Relaxed crystal structures

BaPbTi2O6 (I4mm), relaxed in r2SCANh:
{"group": "I4mm", "cell": {"a": 5.532, "c": 8.466}, "sites": [["Ba", "2a", 0, 0, 0], ["Pb", "2a", 0, 0, 0.5352], ["Ti", "4b", 0, 0.5, 0.2586], ["O", "4b", 0, 0.5, 0.467], ["O", "8c", 0.2555, 0.2555, 0.2234]]}

BaTi2SnO6 (R3m), relaxed in r2SCANh:
{"group": "R3m", "cell": {"a": 5.621, "c": 14.006}, "sites": [["Ba", "3a", 0, 0, 0], ["Sn", "3a", 0, 0, 0.5284], ["Ti", "3a", 0, 0, 0.2483], ["Ti", "3a", 0, 0, 0.7574], ["O", "9b", 0.5046, 0.4954, 0.9776], ["O", "9b", 0.4977, 0.5023, 0.4874]]}

Ba2AgBiTi4O12 (Amm2), relaxed in r2SCANh:
{"group": "Amm2", "cell": {"a": 7.744, "b": 7.836, "c": 8.399}, "sites": [["Ag", "2a", 0, 0, 0], ["Ba", "2b", 0.5, 0, 0.0215], ["Ba", "2b", 0.5, 0, 0.5167], ["Bi", "2a", 0, 0, 0.4518], ["Ti", "8f", 0.2467, 0.2421, 0.7568], ["O", "4c", 0.2365, 0, 0.3008], ["O", "4c", 0.2538, 0, 0.7819], ["O", "4d", 0, 0.2416, 0.3052], ["O", "4e", 0.5, 0.2431, 0.2826], ["O", "8f", 0.2459, 0.2482, 0.0473]]}

BaPbTi2O6 (R3m), relaxed in r2SCANh:
{"group": "R3m", "cell": {"a": 5.62, "c": 13.916}, "sites": [["Ba", "3a", 0, 0, 0], ["Pb", "3a", 0, 0, 0.5143], ["Ti", "3a", 0, 0, 0.2535], ["Ti", "3a", 0, 0, 0.7563], ["O", "9b", 0.501, 0.499, 0.9856], ["O", "9b", 0.4974, 0.5026, 0.4901]]}

TlBaTiTaO6 (R3m), relaxed in r2SCANh:
{"group": "R3m", "cell": {"a": 5.703, "c": 14.062}, "sites": [["Ba", "3a", 0, 0, 0], ["Tl", "3a", 0, 0, 0.4995], ["Ta", "3a", 0, 0, 0.2533], ["Ti", "3a", 0, 0, 0.7573], ["O", "9b", 0.498, 0.502, 0.9907], ["O", "9b", 0.4969, 0.5031, 0.4915]]}

Ba2Pb2Ti3GeO12 (R3m), relaxed in r2SCANh:
{"group": "R3m", "cell": {"a": 5.575, "c": 27.524}, "sites": [["Ba", "3a", 0, 0, 0], ["Ba", "3a", 0, 0, 0.5004], ["Pb", "3a", 0, 0, 0.2544], ["Pb", "3a", 0, 0, 0.7589], ["Ge", "3a", 0, 0, 0.1249], ["Ti", "3a", 0, 0, 0.3787], ["Ti", "3a", 0, 0, 0.6281], ["Ti", "3a", 0, 0, 0.8775], ["O", "9b", 0.498, 0.502, 0.9952], ["O", "9b", 0.5027, 0.4973, 0.2464], ["O", "9b", 0.5012, 0.4988, 0.4932], ["O", "9b", 0.4988, 0.5012, 0.7474]]}

BaPbTi2O6 (P63mc), relaxed in r2SCANh:
{"group": "P6_3mc", "cell": {"a": 5.66, "c": 18.806}, "sites": [["Ba", "2b", "1/3", "2/3", 0.25], ["Ba", "2a", 0, 0, -0.0042], ["Pb", "2b", "1/3", "2/3", 0.6527], ["Pb", "2b", "1/3", "2/3", 0.8835], ["Ti", "2a", 0, 0, 0.32], ["Ti", "2a", 0, 0, 0.1736], ["Ti", "2b", "1/3", "2/3", 0.4398], ["Ti", "2b", "1/3", "2/3", 0.0623], ["O", "6c", 0.8488, 0.1512, 0.2369], ["O", "6c", 0.1652, 0.8348, 0.3673], ["O", "6c", 0.17, 0.83, 0.1125], ["O", "6c", 0.4979, 0.5021, 0.986]]}

BaPbTi2O6 (Amm2), relaxed in r2SCANh:
{"group": "Amm2", "cell": {"a": 7.835, "b": 5.656, "c": 5.736}, "sites": [["Ba", "2a", 0, 0, 0], ["Pb", "2b", 0.5, 0, 0.0463], ["Ti", "4c", 0.2524, 0, 0.5186], ["O", "2a", 0, 0, 0.484], ["O", "2b", 0.5, 0, 0.4653], ["O", "8f", 0.2528, 0.253, 0.2255]]}

BaPbTi2O6 (P4mm), relaxed in r2SCANh:
{"group": "P4mm", "cell": {"a": 3.926, "c": 8.209}, "sites": [["Ba", "1a", 0, 0, 0], ["Pb", "1a", 0, 0, 0.5085], ["Ti", "1b", 0.5, 0.5, 0.2611], ["Ti", "1b", 0.5, 0.5, 0.7471], ["O", "1b", 0.5, 0.5, 0.4798], ["O", "1b", 0.5, 0.5, 0.9668], ["O", "2c", 0.5, 0, 0.233], ["O", "2c", 0.5, 0, 0.7231]]}

BaPbTi2O6 (P3m1), relaxed in r2SCANh:
{"group": "P3m1", "cell": {"a": 5.673, "c": 13.975}, "sites": [["Ba", "1a", 0, 0, 0.25], ["Ba", "1a", 0, 0, 0.7526], ["Ba", "1b", "1/3", "2/3", 0.4081], ["Pb", "1b", "1/3", "2/3", 0.1193], ["Pb", "1c", "2/3", "1/3", 0.6277], ["Pb", "1c", "2/3", "1/3", 0.9247], ["Ti", "1a", 0, 0, 0.0013], ["Ti", "1a", 0, 0, 0.5059], ["Ti", "1b", "1/3", "2/3", 0.852], ["Ti", "1b", "1/3", "2/3", 0.6536], ["Ti", "1c", "2/3", "1/3", 0.3543], ["Ti", "1c", "2/3", "1/3", 0.1557], ["O", "3d", 0.514, 0.486, 0.2404], ["O", "3d", 0.4844, 0.5156, 0.7419], ["O", "3d", 0.8341, 0.1659, 0.0725], ["O", "3d", 0.835, 0.165, 0.4106], ["O", "3d", 0.1641, 0.8359, 0.5749], ["O", "3d", 0.1651, 0.8349, 0.9122]]}

Ba2LaAgTi4O12 (Amm2), relaxed in r2SCANh:
{"group": "Amm2", "cell": {"a": 7.821, "b": 7.833, "c": 8.016}, "sites": [["Ag", "2a", 0, 0, -0.0021], ["Ba", "2b", 0.5, 0, 0.0069], ["Ba", "2b", 0.5, 0, 0.5077], ["La", "2a", 0, 0, 0.491], ["Ti", "8f", 0.2436, 0.2492, 0.7487], ["O", "4c", 0.2455, 0, 0.2764], ["O", "4c", 0.2382, 0, 0.7582], ["O", "4d", 0, 0.2416, 0.2743], ["O", "4e", 0.5, 0.252, 0.2641], ["O", "8f", 0.24, 0.2542, 0.0205]]}
